Relaxed surfaces of BaPd (P63/mmc)

Miller indices refer to the conventional cell with roughly a = 5.1 Å, c = 5.6 Å. A slab's termination, or an adsorbate's site, needn't be the most stable one. Unless it was free, the lattice is the bulk crystal's, which may come from another functional.

A (10-10) slab (8 Ba and 8 Pd atoms), relaxed in r2SCAN:
16
Lattice="5.0996 0 0 0 5.5279 0 0 0 31.9934" pbc="T T F"
Ba 0 4.146 7.961
Pd 2.55 0.01 9.362
Pd 2.55 2.754 9.362
Ba 0 1.382 10.863
Ba 2.55 4.146 12.302
Pd 0 2.767 13.797
Pd 0 5.525 13.797
Ba 2.55 1.382 15.244
Ba 0 4.146 16.749
Pd 2.55 0.003 18.197
Pd 2.55 2.761 18.197
Ba 0 1.382 19.692
Ba 2.55 4.146 21.13
Pd 0 2.774 22.632
Pd 0 5.518 22.632
Ba 2.55 1.382 24.033

A (21-30) slab (14 Ba and 14 Pd atoms), relaxed in r2SCAN:
28
Lattice="5.5279 0 0 0 13.4923 0 0 0 26.9282" pbc="T T F"
Ba 4.146 12.633 8.08
Ba 1.382 7.211 8.709
Pd 2.773 9.9 8.695
Pd 5.519 9.9 8.695
Ba 4.146 3.652 9.476
Pd 0.012 0.995 10.259
Pd 2.752 0.995 10.259
Ba 1.382 11.665 10.868
Ba 4.146 8.683 11.252
Pd 0.003 5.74 11.507
Pd 2.761 5.74 11.507
Ba 1.382 2.946 12.377
Ba 4.146 0.099 13.089
Pd 0 10.601 13.464
Pd 2.764 10.601 13.464
Ba 1.382 7.611 13.84
Ba 4.146 4.764 14.551
Pd 2.767 1.97 15.421
Pd 5.525 1.97 15.421
Ba 1.382 12.519 15.676
Ba 4.146 9.537 16.06
Pd 2.776 6.715 16.669
Pd 5.516 6.715 16.669
Ba 1.382 4.057 17.452
Ba 4.146 0.499 18.219
Pd 0.009 11.302 18.233
Pd 2.755 11.302 18.233
Ba 1.382 8.569 18.848

A (10-12) slab (14 Ba and 14 Pd atoms), relaxed in r2SCAN:
28
Lattice="5.0996 0 0 0 10.42 0 0 0 30.6387" pbc="T T F"
Ba 2.55 9.471 7.779
Ba 2.55 3.233 8.38
Pd 0 1.192 8.451
Pd 2.55 6.449 8.636
Ba 0 6.101 10.191
Pd 0 2.927 10.587
Pd 2.55 8.177 10.718
Ba 0 10.131 11.063
Ba 2.55 2.44 12.542
Pd 0 4.383 12.971
Pd 2.55 9.629 13.012
Ba 2.55 6.386 13.365
Ba 0 9.101 14.953
Pd 2.55 0.655 15.319
Pd 0 5.865 15.319
Ba 0 2.629 15.686
Ba 2.55 5.345 17.274
Pd 2.55 2.102 17.627
Pd 0 7.348 17.668
Ba 2.55 9.29 18.097
Ba 0 1.599 19.576
Pd 2.55 3.553 19.921
Pd 0 8.804 20.051
Ba 0 5.63 20.448
Pd 2.55 5.282 22.002
Pd 0 0.118 22.188
Ba 2.55 8.498 22.259
Ba 2.55 2.259 22.86

A (20-21) slab (28 Ba and 28 Pd atoms), relaxed in r2SCAN:
56
Lattice="10.1992 0 0 2.5498 11.9053 0 0 0 30.1545" pbc="T T F"
Ba 2.511 4.531 8.222
Ba 7.68 4.521 8.207
Pd 10.195 0.17 8.43
Pd 5.087 2.732 9.133
Pd 10.203 2.746 9.102
Ba 2.626 0.711 9.781
Ba 7.576 0.729 9.8
Ba 7.658 9.073 9.909
Ba 2.553 9.36 9.852
Pd 5.114 5.268 10.014
Pd 10.179 5.288 9.999
Pd 5.137 7.74 10.984
Pd 10.17 7.752 11.014
Ba 2.533 5.945 11.918
Pd 5.143 10.289 11.906
Pd 10.16 10.304 11.915
Ba 7.668 5.812 11.969
Ba 10.22 2.745 12.184
Ba 5.081 2.821 12.249
Pd 2.555 0.939 13.045
Pd 7.647 0.945 13.05
Ba 2.552 11.004 13.763
Ba 7.648 11.013 13.769
Pd 2.545 3.491 14.099
Pd 7.655 3.458 14.135
Ba 5.119 7.924 14.19
Ba 10.181 7.941 14.223
Pd 2.55 6.083 15.049
Pd 7.649 6.041 15.105
Ba 10.217 4.183 15.931
Ba 5.081 4.2 15.965
Pd 2.544 8.666 16.02
Pd 7.655 8.632 16.056
Ba 2.551 1.111 16.385
Ba 7.647 1.12 16.392
Pd 2.552 11.179 17.104
Pd 7.644 11.185 17.109
Ba 5.118 9.303 17.905
Ba 10.178 9.379 17.971
Pd 5.056 1.835 18.249
Pd 10.238 1.82 18.24
Ba 7.666 6.179 18.236
Ba 2.532 6.312 18.186
Pd 10.229 4.372 19.14
Pd 5.062 4.384 19.17
Pd 5.085 6.856 20.14
Ba 2.541 3.051 20.245
Pd 10.219 6.836 20.155
Ba 7.646 2.764 20.303
Ba 2.624 11.395 20.355
Ba 7.574 11.413 20.373
Pd 5.112 9.392 21.022
Pd 10.196 9.378 21.053
Pd 7.654 0.049 21.725
Ba 2.519 7.603 21.948
Ba 7.688 7.593 21.933
